Relaxed crystal structures

V8Mn2Fe (C2/m), relaxed in r2SCAN:
{"group": "C2/m", "cell": {"a": 12.22, "b": 4.081, "c": 6.427, "beta": 121.09}, "sites": [["V", "4i", 0.0936, 0, 0.4534], ["V", "4i", 0.1808, 0, 0.9149], ["V", "4i", 0.3628, 0, 0.8143], ["V", "4i", 0.4525, 0, 0.2739], ["Mn", "4i", 0.2722, 0, 0.3656], ["Fe", "2a", 0, 0, 0]]}

V8Mn2Fe (C2/m), relaxed in r2SCAN:
{"group": "C2/m", "cell": {"a": 12.026, "b": 4.211, "c": 6.331, "beta": 119.3}, "sites": [["V", "4i", 0.0872, 0, 0.4496], ["V", "4i", 0.181, 0, 0.909], ["Mn", "4i", 0.3631, 0, 0.816], ["V", "4i", 0.4547, 0, 0.2682], ["V", "4i", 0.2719, 0, 0.3641], ["Fe", "2a", 0, 0, 0]]}
